Relaxed point defects in MgCd7O8 (P3m1)

Each is one defect in a periodic cell, named by the atoms that it adds and removes. Nearby atoms may have rearranged, and its site needn't be the most stable one. Unless it was free, the lattice is the bulk crystal's, which may come from another functional.

One Cd vacancy (Cd41Mg6O48, atomic moments summing to 1.8 μB), relaxed in r2SCAN:
95
Lattice="0 0 -11.1953 0 -12.4411 0 -10.7743 -6.2206 0" pbc="T T T"
O -8.941 -15.564 -9.272
O -7.186 -12.434 -9.25
O -0.008 -12.436 -9.246
O -3.58 -6.225 -9.245
O -5.431 -15.565 -9.027
O -10.753 -12.446 -9.005
O -3.61 -12.422 -9.029
O -9.001 -9.32 -9.031
O -5.362 -9.326 -9.016
O -1.781 -9.345 -9.005
O -7.191 -6.168 -9.026
O -1.784 -3.132 -9.018
Cd -3.611 -14.524 -8.451
Cd -9.039 -17.568 -8.444
Cd -10.679 -14.57 -8.446
Cd -7.253 -14.485 -8.436
Cd -8.92 -11.411 -8.423
Cd -5.451 -11.427 -8.407
Cd -1.761 -11.448 -8.418
Cd -7.185 -8.266 -8.447
Cd -3.566 -8.244 -8.412
Cd -5.328 -5.215 -8.424
Cd -1.823 -5.23 -8.413
Cd -0.009 -2.006 -8.412
O -6.986 -14.185 -6.309
O -0.061 -8.265 -6.284
O -9.166 -5.526 -6.317
O -1.686 -11.521 -6.197
O -8.823 -11.439 -6.2
O -5.513 -11.42 -6.186
O -7.171 -8.273 -6.233
O -3.563 -8.122 -6.192
O -5.223 -5.277 -6.195
O -1.934 -5.295 -6.193
O -3.601 -2.096 -6.236
O -0.053 -1.953 -6.19
Cd -5.466 -15.58 -5.697
Cd -10.733 -12.411 -5.682
Cd -1.806 -9.384 -5.673
Cd -9.011 -9.306 -5.652
Cd -7.197 -6.139 -5.691
Mg -7.167 -12.366 -5.621
Cd -3.628 -12.428 -5.648
Cd -5.341 -9.301 -5.636
Mg -3.581 -6.227 -5.597
Cd -1.797 -3.171 -5.64
Mg -0.057 -0.052 -5.621
O -7.178 -12.398 -3.666
O -0.029 -0.023 -3.666
O -3.589 -6.223 -3.641
O -10.765 -12.402 -3.464
O -1.821 -9.357 -3.458
O -7.172 -6.191 -3.475
O -5.408 -3.132 -3.478
O -3.6 -12.422 -3.427
O -9.002 -9.328 -3.431
O -5.357 -9.322 -3.418
O -1.788 -3.137 -3.421
Cd -7.147 -14.419 -2.875
Cd -7.182 -8.277 -2.852
Cd -0.011 -8.281 -2.915
Cd -9.039 -5.258 -2.871
Cd -8.932 -11.421 -2.808
Cd -5.43 -11.412 -2.803
Cd -1.753 -11.435 -2.806
Cd -3.57 -8.237 -2.797
Cd -5.343 -5.207 -2.817
Cd -1.834 -5.227 -2.8
Cd -3.607 -2.083 -2.85
Cd -0.015 -2.03 -2.803
O -8.945 -15.568 -2.735
O -0.084 -8.245 -0.66
O -7.112 -14.283 -0.621
O -8.828 -11.468 -0.59
O -5.527 -11.457 -0.587
O -1.662 -11.5 -0.588
O -7.175 -8.281 -0.641
O -3.584 -8.123 -0.581
O -9.14 -5.358 -0.615
O -5.233 -5.269 -0.595
O -1.938 -5.273 -0.583
O -3.596 -2.083 -0.639
O -0.023 -1.921 -0.587
Cd -8.953 -15.564 -0.343
Cd -5.442 -15.563 -0.057
Cd -3.608 -12.419 -0.055
Cd -9.004 -9.324 -0.057
Cd -7.195 -6.164 -0.055
Cd -10.759 -12.4 -0.031
Mg -7.171 -12.421 -0.008
Cd -1.823 -9.36 -0.032
Cd -5.358 -9.326 -0.042
Mg -3.587 -6.22 -0.006
Cd -1.782 -3.137 -0.044
Mg -0.01 -0.016 -0.006

One Cd vacancy (Cd41Mg6O48, charge +2), loosely relaxed in r2SCAN:
95
Lattice="0 0 -11.1953 0 -12.4411 0 -10.7743 -6.2206 0" pbc="T T T"
Cd -10.746 -12.438 -10.953
O -7.141 -12.377 -9.296
O -3.573 -6.173 -9.296
O -10.749 -6.217 -9.248
O -5.463 -15.543 -9.052
O -3.598 -12.358 -9.057
O -8.875 -9.229 -9.104
O -7.163 -6.088 -9.06
O -1.781 -3.036 -9.128
O -5.152 -9.24 -9.022
O -10.746 -12.294 -8.78
Cd -3.587 -14.482 -8.508
Cd -8.868 -11.315 -8.46
O -1.439 -9.306 -8.539
Cd -10.732 -8.312 -8.454
Cd -7.038 -8.237 -8.512
Cd -1.86 -5.107 -8.465
Cd -1.732 -11.562 -8.351
Cd -5.403 -11.313 -8.424
Cd -3.415 -8.098 -8.359
Cd -5.29 -5.182 -8.393
Cd -6.945 -14.229 -8.3
Cd -9.026 -5.472 -8.275
O -0.086 -8.969 -8.083
O -0.12 -8.551 -6.659
O -7.198 -8.3 -6.301
O -3.625 -2.109 -6.294
O -7.261 -14.376 -6.17
O -8.815 -11.505 -6.242
O -5.556 -11.519 -6.218
O -10.771 -8.146 -6.229
O -3.589 -8.138 -6.17
O -5.253 -5.301 -6.182
O -1.999 -5.276 -6.244
O -9.145 -17.714 -6.127
O -1.683 -11.58 -6.149
Cd -0.022 -6.248 -6.116
Cd -9.007 -9.379 -5.662
Cd -5.387 -9.357 -5.667
Cd -1.776 -3.15 -5.671
Cd -8.996 -15.593 -5.581
Cd -3.648 -12.475 -5.609
Mg -7.213 -12.429 -5.59
Cd -1.95 -9.476 -5.625
Cd -7.16 -6.241 -5.597
Mg -3.589 -6.234 -5.578
Cd -5.411 -3.167 -5.639
Mg -0.032 -0.056 -5.564
O -10.765 -12.505 -3.836
O -7.202 -12.423 -3.645
O -3.553 -6.246 -3.625
O -0.026 -0.021 -3.618
O -5.335 -9.335 -3.454
O -1.761 -3.167 -3.452
O -8.99 -15.553 -3.365
O -3.6 -12.435 -3.395
O -8.986 -9.387 -3.442
O -1.794 -9.372 -3.439
O -7.17 -6.222 -3.394
O -5.403 -3.139 -3.437
Cd -7.143 -14.435 -2.87
Cd -9.053 -11.506 -2.879
Cd -0.055 -8.205 -2.861
Cd -9.031 -5.263 -2.853
Cd -1.718 -5.285 -2.892
Cd -3.562 -2.11 -2.85
Cd -1.761 -11.453 -2.761
Cd -5.45 -11.417 -2.822
Cd -10.762 -8.282 -2.831
Cd -7.177 -8.344 -2.836
Cd -3.57 -8.255 -2.786
Cd -5.301 -5.234 -2.826
O -1.84 -5.319 -0.654
O -9.104 -17.685 -0.584
O -10.745 -14.464 -0.634
O -7.162 -14.341 -0.601
O -8.877 -11.533 -0.646
O -5.529 -11.464 -0.602
O -7.128 -8.297 -0.621
O -10.737 -8.106 -0.615
O -5.194 -5.276 -0.609
O -3.565 -2.075 -0.636
O -1.625 -11.437 -0.51
O -3.477 -8.148 -0.537
Cd -8.917 -15.555 -0.433
Mg -7.189 -12.414 -0.063
Cd -3.595 -12.407 -0.088
Cd -8.979 -9.377 -0.127
Cd -5.294 -9.334 -0.055
Cd -7.141 -6.185 -0.094
Mg -3.523 -6.207 -0.054
Cd -1.719 -3.164 -0.15
Cd -5.384 -3.141 -0.088
Cd -1.726 -9.325 -0.013
Mg -10.749 -6.221 -0.009

One Cd vacancy (Cd41Mg6O48, charge -1, atomic moments summing to 0.9 μB), relaxed in r2SCAN:
95
Lattice="0 0 -11.1953 0 -12.4411 0 -10.7743 -6.2206 0" pbc="T T T"
O -8.954 -15.564 -9.298
O -7.194 -12.434 -9.259
O -0.009 -12.432 -9.26
O -3.582 -6.224 -9.246
O -5.436 -15.563 -9.036
O -10.759 -12.429 -9.016
O -3.612 -12.417 -9.031
O -9.005 -9.32 -9.032
O -5.373 -9.325 -9.016
O -1.8 -9.348 -9.015
O -7.196 -6.162 -9.04
O -1.787 -3.125 -9.015
Cd -10.689 -14.565 -8.48
Cd -9.041 -17.555 -8.412
Cd -7.273 -14.493 -8.425
Cd -3.622 -14.52 -8.445
Cd -8.921 -11.413 -8.418
Cd -5.461 -11.431 -8.409
Cd -1.754 -11.448 -8.418
Cd -7.194 -8.252 -8.441
Cd -3.576 -8.243 -8.406
Cd -5.337 -5.211 -8.43
Cd -1.828 -5.222 -8.406
Cd -0.008 -1.991 -8.408
O -6.992 -14.177 -6.311
O -0.068 -8.255 -6.321
O -9.176 -5.511 -6.303
O -1.691 -11.524 -6.198
O -8.825 -11.431 -6.196
O -5.517 -11.412 -6.189
O -7.166 -8.27 -6.23
O -3.561 -8.12 -6.189
O -5.223 -5.277 -6.204
O -1.936 -5.295 -6.189
O -3.602 -2.095 -6.233
O -0.063 -1.957 -6.188
Cd -5.485 -15.574 -5.705
Cd -10.73 -12.422 -5.685
Cd -3.635 -12.43 -5.656
Cd -1.788 -9.38 -5.681
Cd -9.009 -9.29 -5.658
Cd -7.217 -6.115 -5.7
Mg -7.167 -12.372 -5.629
Cd -5.343 -9.295 -5.638
Mg -3.586 -6.225 -5.601
Cd -1.803 -3.169 -5.639
Mg -0.046 -0.047 -5.63
O -7.176 -12.393 -3.673
O -0.038 -0.03 -3.673
O -3.592 -6.22 -3.645
O -10.771 -12.403 -3.466
O -1.828 -9.352 -3.464
O -7.165 -6.194 -3.476
O -5.397 -3.132 -3.482
O -3.603 -12.416 -3.431
O -9.003 -9.33 -3.433
O -5.36 -9.323 -3.418
O -1.786 -3.135 -3.419
Cd -3.605 -14.518 -2.856
Cd -7.153 -14.426 -2.899
Cd -7.186 -8.273 -2.857
Cd -0.014 -8.285 -2.905
Cd -9.041 -5.246 -2.906
Cd -8.933 -11.424 -2.822
Cd -5.434 -11.411 -2.806
Cd -1.752 -11.432 -2.819
Cd -3.576 -8.234 -2.804
Cd -5.347 -5.202 -2.819
Cd -1.838 -5.224 -2.806
Cd -0.012 -2.028 -2.805
O -8.947 -15.564 -2.749
O -0.095 -8.24 -0.65
O -7.11 -14.275 -0.638
O -8.83 -11.467 -0.601
O -5.531 -11.454 -0.589
O -1.667 -11.501 -0.599
O -7.182 -8.28 -0.644
O -3.596 -8.117 -0.587
O -9.15 -5.363 -0.644
O -5.238 -5.268 -0.596
O -1.95 -5.267 -0.589
O -3.599 -2.08 -0.642
O -0.026 -1.922 -0.588
Cd -8.958 -15.563 -0.362
Cd -5.45 -15.558 -0.061
Cd -3.611 -12.417 -0.056
Cd -9.007 -9.325 -0.056
Cd -7.21 -6.157 -0.064
Cd -10.767 -12.396 -0.041
Mg -7.176 -12.421 -0.014
Cd -1.832 -9.359 -0.041
Cd -5.366 -9.322 -0.04
Mg -3.593 -6.218 -0.007
Cd -1.787 -3.133 -0.04
Mg -0.012 -0.014 -0.014

One Cd vacancy (Cd41Mg6O48, charge +1, atomic moments summing to 0.9 μB), loosely relaxed in r2SCAN:
95
Lattice="0 0 -11.1953 0 -12.4411 0 -10.7743 -6.2206 0" pbc="T T T"
Mg -7.141 -12.467 -11.169
Mg -10.73 -6.243 -11.169
O -3.663 -6.184 -9.35
O -6.876 -5.093 -9.304
O -6.209 -3.929 -9.312
O -7.13 -12.487 -9.208
O -10.706 -6.244 -9.208
O -3.602 -12.44 -9.055
O -8.987 -9.321 -9.056
O -9.103 -15.479 -9.05
O -5.335 -9.371 -9.049
O -1.9 -9.349 -9.013
O -0.036 -6.123 -9.012
O -1.737 -3.135 -9.049
Cd -1.737 -11.429 -8.45
Cd -1.999 -5.236 -8.457
Cd -9.094 -17.522 -8.379
Cd -7.328 -14.463 -8.378
Cd -8.929 -11.44 -8.448
Cd -5.4 -11.44 -8.357
Cd -7.145 -8.465 -8.439
Cd -10.751 -8.264 -8.356
Cd -0.146 -8.211 -8.435
Cd -3.649 -8.095 -8.45
Cd -3.425 -2.022 -8.437
O -3.648 -14.517 -6.293
O -7.211 -8.248 -6.295
O -7.18 -14.348 -6.207
O -8.805 -11.474 -6.233
O -5.52 -11.475 -6.152
O -1.651 -11.527 -6.234
O -0.015 -8.291 -6.23
O -3.609 -8.131 -6.226
O -9.122 -5.275 -6.21
O -1.945 -5.253 -6.232
O -0.007 -1.927 -6.151
Cd -1.855 -9.371 -5.7
Cd 0.001 -6.159 -5.699
Cd -8.981 -15.554 -5.621
Cd -5.438 -15.55 -5.556
Mg -7.18 -12.432 -5.611
Cd -3.579 -12.41 -5.606
Cd -9.001 -9.362 -5.605
Cd -5.37 -9.312 -5.641
Cd -7.207 -6.181 -5.561
Mg -3.563 -6.235 -5.609
O -5.266 -5.253 -5.632
Cd -1.804 -3.139 -5.641
Mg -0.007 -0.011 -5.611
O -7.18 -12.45 -3.662
O -3.399 -6.325 -3.664
O -10.765 -6.215 -3.661
O -10.714 -12.398 -3.484
O -1.805 -9.403 -3.486
O -8.981 -15.55 -3.418
O -3.56 -12.424 -3.392
O -8.974 -9.363 -3.391
O -5.385 -9.354 -3.429
O -1.771 -3.099 -3.43
O -5.398 -15.497 -3.276
O -7.235 -6.235 -3.282
Cd -5.247 -5.264 -3.148
Cd -0.057 -8.262 -2.899
Cd -9.065 -17.623 -2.782
Cd -7.228 -14.438 -2.784
Cd -8.904 -11.455 -2.767
Cd -5.43 -11.451 -2.836
Cd -1.713 -11.439 -2.766
Cd -3.566 -8.296 -2.827
Cd -10.752 -8.229 -2.838
Cd -1.774 -5.2 -2.821
Cd -3.547 -2.06 -2.753
Cd -7.17 -8.332 -2.75
O -5.137 -5.33 -0.875
O -0.014 -8.287 -0.681
O -5.525 -11.511 -0.608
O -3.571 -8.16 -0.623
O -10.754 -8.12 -0.609
O -1.901 -5.271 -0.617
O -7.157 -14.378 -0.53
O -8.795 -11.518 -0.539
O -1.604 -11.505 -0.539
O -7.161 -8.28 -0.484
O -9.082 -5.275 -0.527
O -3.592 -2.1 -0.488
Cd -7.07 -6.126 -0.361
Cd -5.413 -3.254 -0.373
Cd -8.984 -15.547 -0.07
Cd -3.576 -12.391 -0.085
Cd -9.018 -9.367 -0.085
Cd -5.306 -9.377 -0.074
Mg -3.572 -6.234 -0.071
Cd -1.715 -3.158 -0.073
Cd -10.768 -12.421 -0.031
Cd -1.813 -9.344 -0.031

One Cd vacancy (Cd41Mg6O48, charge +4), loosely relaxed in r2SCAN:
95
Lattice="0 0 -11.1953 0 -12.4411 0 -10.7743 -6.2206 0" pbc="T T T"
Mg -7.181 -12.426 -11.178
Mg -0.006 -12.426 -11.167
Mg -3.587 -6.218 -11.186
O -7.206 -12.429 -9.219
O -0.013 -12.422 -9.209
O -3.607 -6.211 -9.236
O -5.322 -9.363 -9.069
O -10.768 -12.667 -9.007
O -3.582 -12.392 -9.023
O -9.038 -9.348 -9.03
O -7.157 -6.167 -9.038
O -1.736 -3.226 -9.036
O -5.419 -3.143 -9.049
O -1.648 -9.17 -8.869
O -10.401 -14.104 -8.766
Cd -7.162 -8.329 -8.556
Cd -3.535 -2.089 -8.554
Cd -8.926 -11.405 -8.419
Cd -5.42 -11.409 -8.386
Cd -1.756 -11.436 -8.41
Cd -3.668 -8.184 -8.402
Cd -1.885 -5.27 -8.385
Cd -5.327 -5.202 -8.355
Cd -0.041 -2.045 -8.391
Cd -6.923 -14.315 -8.314
Cd -9.012 -5.53 -8.286
O -0.595 -8.537 -7.999
O -3.602 -14.504 -6.344
O -7.192 -8.287 -6.344
O -7.211 -14.349 -6.166
O -8.849 -11.487 -6.215
O -5.559 -11.501 -6.18
O -1.655 -11.465 -6.208
O -3.618 -8.115 -6.199
O -1.946 -5.274 -6.187
O -0.009 -1.863 -6.185
O -9.132 -17.687 -6.145
O -5.232 -5.265 -6.147
Cd -8.994 -9.281 -5.658
Cd -1.801 -3.066 -5.656
Mg -7.209 -12.42 -5.569
Cd -3.623 -12.449 -5.645
Mg -0.037 -12.421 -5.553
Cd -5.434 -9.352 -5.632
Cd -7.123 -6.259 -5.602
Mg -3.588 -6.228 -5.561
Cd -5.327 -3.13 -5.602
Cd -2.156 -9.509 -5.532
Cd -0.004 -5.819 -5.509
Cd -8.623 -15.753 -5.404
O -7.205 -12.418 -3.629
O -0.039 -12.42 -3.609
O -3.572 -6.242 -3.619
O -8.997 -9.334 -3.454
O -1.776 -3.137 -3.456
O -5.387 -15.545 -3.41
O -10.762 -12.391 -3.387
O -3.568 -12.405 -3.44
O -5.345 -9.323 -3.431
O -1.82 -9.345 -3.415
O -7.185 -6.2 -3.412
O -8.912 -15.58 -3.265
Cd -0.013 -8.279 -2.926
Cd -7.091 -14.386 -2.754
Cd -5.418 -11.42 -2.829
Cd -7.177 -8.309 -2.807
Cd -9.043 -5.312 -2.754
Cd -5.327 -5.21 -2.821
Cd -1.878 -5.193 -2.758
Cd -3.556 -2.054 -2.801
Cd -0.009 -2.026 -2.817
Cd -8.899 -11.386 -2.737
Cd -1.761 -11.434 -2.705
Cd -3.6 -8.223 -2.727
O -10.742 -14.508 -0.707
O -5.549 -11.505 -0.61
O -7.177 -8.295 -0.597
O -5.215 -5.277 -0.607
O -3.565 -2.06 -0.589
O -0.005 -1.863 -0.596
O -9.115 -17.699 -0.508
O -7.17 -14.344 -0.513
O -8.841 -11.481 -0.517
O -1.648 -11.424 -0.477
O -3.545 -8.141 -0.504
O -1.923 -5.283 -0.539
Cd -8.92 -15.569 -0.394
Cd -10.768 -12.423 -0.154
Cd -3.611 -12.385 -0.056
Cd -5.346 -9.373 -0.097
Cd -9.03 -9.313 -0.063
Cd -1.751 -9.287 -0.055
Cd -7.138 -6.183 -0.071
Cd -5.379 -3.152 -0.081
Cd -1.733 -3.126 -0.068

One Cd vacancy (Cd41Mg6O48, charge +3, atomic moments summing to 0.9 μB), loosely relaxed in r2SCAN:
95
Lattice="0 0 -11.1953 0 -12.4411 0 -10.7743 -6.2206 0" pbc="T T T"
Cd -10.743 -12.459 -11.118
O -7.136 -12.401 -9.284
O -3.575 -6.196 -9.284
O -10.742 -6.205 -9.248
O -5.424 -15.559 -9.075
O -8.946 -9.327 -9.071
O -5.191 -9.311 -9.06
O -7.117 -6.177 -9.081
O -1.758 -3.139 -9.096
O -3.533 -12.362 -9.045
O -10.742 -12.414 -8.907
O -1.417 -9.156 -8.472
Cd -10.763 -8.3 -8.452
Cd -7.077 -8.33 -8.543
Cd -3.549 -2.062 -8.529
Cd -8.874 -11.404 -8.443
Cd -5.374 -11.372 -8.418
Cd -5.296 -5.186 -8.397
Cd -1.844 -5.203 -8.446
Cd -6.906 -14.265 -8.315
Cd -1.693 -11.504 -8.35
Cd -3.557 -8.114 -8.338
Cd -8.965 -5.58 -8.281
O -0.193 -8.564 -8.072
O -0.133 -8.432 -6.623
O -7.203 -8.294 -6.333
O -3.618 -2.09 -6.32
O -9.142 -17.707 -6.158
O -7.251 -14.365 -6.192
O -8.832 -11.503 -6.235
O -5.555 -11.516 -6.218
O -1.668 -11.522 -6.163
O -3.621 -8.128 -6.157
O -5.248 -5.279 -6.189
O -1.976 -5.28 -6.234
O -0.006 -1.902 -6.238
Cd -0.018 -6.145 -5.853
Cd -9.012 -9.348 -5.673
Cd -1.786 -3.125 -5.675
Cd -8.941 -15.611 -5.606
Cd -3.63 -12.459 -5.63
Mg -7.209 -12.428 -5.598
Cd -5.419 -9.365 -5.648
Cd -1.978 -9.441 -5.597
Cd -7.143 -6.245 -5.602
Mg -3.595 -6.218 -5.58
Cd -5.393 -3.146 -5.634
Mg -0.03 -0.033 -5.57
O -10.759 -12.468 -3.657
O -7.197 -12.427 -3.656
O -3.555 -6.229 -3.634
O -0.018 -0.014 -3.628
O -8.995 -9.367 -3.46
O -1.764 -3.152 -3.464
O -8.976 -15.562 -3.404
O -3.584 -12.431 -3.422
O -1.808 -9.36 -3.414
O -5.356 -9.344 -3.442
O -7.164 -6.223 -3.405
O -5.398 -3.123 -3.436
Cd -7.146 -14.432 -2.864
Cd -0.031 -8.245 -2.866
Cd -9.023 -5.265 -2.857
Cd -8.986 -11.461 -2.843
Cd -1.753 -11.459 -2.773
Cd -5.434 -11.436 -2.833
Cd -10.769 -8.271 -2.827
Cd -7.189 -8.336 -2.827
Cd -3.603 -8.234 -2.807
Cd -5.307 -5.218 -2.835
Cd -1.769 -5.245 -2.849
Cd -3.56 -2.094 -2.843
O -10.734 -14.52 -0.635
O -7.165 -14.35 -0.598
O -8.852 -11.529 -0.614
O -5.517 -11.496 -0.612
O -7.15 -8.32 -0.61
O -10.748 -8.111 -0.605
O -3.513 -8.141 -0.554
O -9.093 -5.267 -0.59
O -5.193 -5.277 -0.619
O -1.861 -5.319 -0.621
O -3.554 -2.075 -0.627
O -1.618 -11.447 -0.519
Cd -8.894 -15.589 -0.416
Mg -7.171 -12.429 -0.051
Cd -3.583 -12.41 -0.081
Cd -9.001 -9.373 -0.108
Cd -5.31 -9.364 -0.092
Cd -1.773 -9.333 -0.134
Cd -7.125 -6.201 -0.116
Cd -1.724 -3.163 -0.128
Cd -5.378 -3.144 -0.109
Mg -10.744 -6.222 -0.014
Mg -3.543 -6.214 -0.041

One Cd vacancy (Cd83Mg12O96, charge -2), relaxed in r2SCAN:
191
Lattice="7.1829 -12.4411 0 -7.1829 -12.4411 0 0 0 -16.7929" pbc="T T T"
Mg -3.589 -18.66 -16.79
O -7.144 -12.417 -14.872
O -3.593 -6.267 -14.87
O -3.586 -18.664 -14.839
O -0.012 -12.432 -14.848
O -1.759 -21.762 -14.661
O 0.01 -18.697 -14.661
O -3.63 -12.39 -14.669
O -5.371 -9.339 -14.733
O -1.862 -9.322 -14.667
O -1.792 -15.572 -14.627
O 1.767 -15.572 -14.63
O 3.595 -12.405 -14.63
O 1.815 -9.321 -14.625
O -0.001 -6.196 -14.613
O -1.772 -3.123 -14.638
O 1.774 -3.121 -14.613
Cd 3.59 -14.513 -14.055
Cd -1.808 -17.679 -14.014
Cd 1.845 -17.685 -14.044
Cd -3.598 -14.471 -14.035
Cd -0.013 -14.458 -14.024
Cd -1.784 -11.41 -14.047
Cd 1.741 -11.42 -14.022
Cd 5.464 -11.417 -14.044
Cd -0.043 -8.309 -14.032
Cd 3.633 -8.257 -14.013
Cd -1.875 -5.227 -14.017
Cd 1.851 -5.216 -13.991
Cd -0.002 -1.983 -14.016
Cd 0.073 -20.778 -13.868
Cd -5.442 -11.349 -13.883
Cd -3.669 -8.275 -13.876
O -1.928 -17.71 -11.798
O 1.963 -17.669 -11.821
O -3.565 -14.523 -11.829
O 3.562 -14.492 -11.844
O -0.005 -14.331 -11.804
O -5.55 -11.735 -11.796
O -1.63 -11.495 -11.825
O 1.638 -11.484 -11.801
O 5.513 -11.52 -11.821
O 0.021 -8.304 -11.827
O 3.606 -8.13 -11.798
O -3.389 -7.987 -11.789
O 1.951 -5.269 -11.772
O -1.922 -5.205 -11.801
O -0.044 -1.952 -11.8
O -0.039 -20.707 -11.733
Cd -1.756 -15.58 -11.262
Cd 1.749 -15.557 -11.257
Cd -3.591 -12.366 -11.27
Cd 3.577 -12.389 -11.255
Cd -1.855 -9.362 -11.265
Cd 1.845 -9.341 -11.263
Cd -0.019 -6.192 -11.28
Cd 1.767 -3.099 -11.282
Mg -3.572 -18.669 -11.221
Cd 0.048 -18.64 -11.249
Mg 3.617 -18.611 -11.215
Cd 5.376 -15.543 -11.23
Mg 7.155 -12.486 -11.216
Mg -0.003 -12.435 -11.22
Cd 5.4 -9.376 -11.247
O -3.581 -18.665 -9.266
O 3.6 -18.593 -9.257
O 7.133 -12.479 -9.258
O -0.004 -12.436 -9.264
O 0.001 -6.184 -9.05
O 1.766 -3.128 -9.052
O 0.015 -18.612 -9.019
O -1.763 -15.573 -9.037
O 1.761 -15.545 -9.034
O 5.385 -15.548 -9.006
O -3.566 -12.439 -9.036
O 3.573 -12.41 -9.032
O -1.788 -9.35 -9.031
O 5.355 -9.364 -9.017
O 1.833 -9.344 -9.038
Cd 0.014 -20.739 -8.546
Cd -3.593 -14.532 -8.479
Cd -5.45 -11.473 -8.521
Cd 0.014 -8.284 -8.479
Cd -3.565 -8.199 -8.521
Cd -1.84 -17.662 -8.417
Cd 1.85 -17.633 -8.399
Cd 3.571 -14.501 -8.436
Cd -0.013 -14.443 -8.415
Cd -1.754 -11.427 -8.411
Cd 1.73 -11.425 -8.416
Cd 5.426 -11.445 -8.4
Cd 3.603 -8.234 -8.419
Cd -1.826 -5.199 -8.402
Cd 1.854 -5.217 -8.442
Cd 0 -2.036 -8.404
O -5.336 -9.359 -8.31
O -3.59 -14.527 -6.26
O 0.014 -8.285 -6.26
O -0.087 -20.68 -6.246
O -1.967 -17.69 -6.197
O 1.953 -17.678 -6.181
O 3.573 -14.499 -6.22
O -0.007 -14.328 -6.192
O -5.553 -11.591 -6.218
O -1.637 -11.492 -6.19
O 1.635 -11.486 -6.192
O 5.518 -11.507 -6.182
O -3.513 -8.051 -6.218
O 3.566 -8.107 -6.2
O 1.944 -5.268 -6.215
O -1.929 -5.239 -6.184
O -0.015 -1.925 -6.186
Cd -5.358 -9.346 -5.957
Cd -0.004 -18.603 -5.686
Cd -1.77 -15.559 -5.657
Cd -3.603 -12.401 -5.703
Cd -1.835 -9.334 -5.706
Cd 1.819 -9.342 -5.658
Cd 5.339 -9.349 -5.688
Cd 0.002 -6.185 -5.669
Cd 1.768 -3.126 -5.671
Cd 1.749 -15.551 -5.637
Mg -0.004 -12.435 -5.598
Cd 3.574 -12.392 -5.638
Mg -3.576 -6.193 -5.614
Mg 3.584 -6.213 -5.611
Cd -1.785 -3.112 -5.639
Mg -0.012 -0.023 -5.615
O 3.592 -18.628 -3.66
O 7.156 -12.458 -3.661
O -5.358 -9.348 -3.68
O 3.584 -6.215 -3.656
O 0.002 -12.44 -3.646
O -0.006 -18.609 -3.458
O -3.582 -12.421 -3.467
O 5.338 -9.351 -3.46
O -1.809 -9.344 -3.47
O -1.779 -15.563 -3.436
O 1.762 -15.554 -3.419
O 3.578 -12.41 -3.42
O 1.815 -9.337 -3.437
O 0.005 -6.19 -3.448
O -1.776 -3.121 -3.417
O 1.772 -3.129 -3.45
Cd 0.03 -20.753 -3.031
Cd -3.601 -14.506 -2.863
Cd 3.587 -14.512 -2.85
Cd -5.436 -11.391 -2.943
Cd -3.629 -8.257 -2.945
Cd -0.012 -8.29 -2.863
Cd -1.848 -17.655 -2.809
Cd 1.838 -17.654 -2.811
Cd -0.015 -14.453 -2.8
Cd -1.759 -11.422 -2.827
Cd 1.737 -11.42 -2.8
Cd 5.436 -11.426 -2.812
Cd 3.592 -8.232 -2.809
Cd -1.839 -5.219 -2.808
Cd 1.842 -5.21 -2.803
Cd 0.009 -2.019 -2.81
O 0.014 -20.74 -0.81
O -3.596 -14.504 -0.65
O -5.549 -11.474 -0.71
O -0.009 -8.289 -0.65
O -3.61 -8.113 -0.712
O -1.943 -17.713 -0.59
O 1.939 -17.709 -0.592
O 3.583 -14.506 -0.635
O -0.009 -14.334 -0.581
O -1.661 -11.477 -0.606
O 1.639 -11.48 -0.581
O 5.536 -11.481 -0.594
O 3.598 -8.118 -0.591
O -1.944 -5.269 -0.59
O 1.946 -5.266 -0.585
O 0.005 -1.898 -0.592
Cd -1.772 -21.757 -0.075
Cd 0.002 -18.684 -0.075
Cd 1.758 -15.571 -0.054
Cd -3.635 -12.377 -0.081
Cd 3.594 -12.392 -0.054
Cd -5.365 -9.339 -0.117
Cd -1.871 -9.317 -0.08
Cd -1.769 -3.121 -0.057
Cd -1.781 -15.567 -0.047
Mg -7.161 -12.42 -0.029
Mg -0.019 -12.426 -0.007
Cd 1.819 -9.329 -0.045
Mg -3.597 -6.244 -0.027
Cd -0.002 -6.189 -0.031
Cd 1.772 -3.119 -0.032
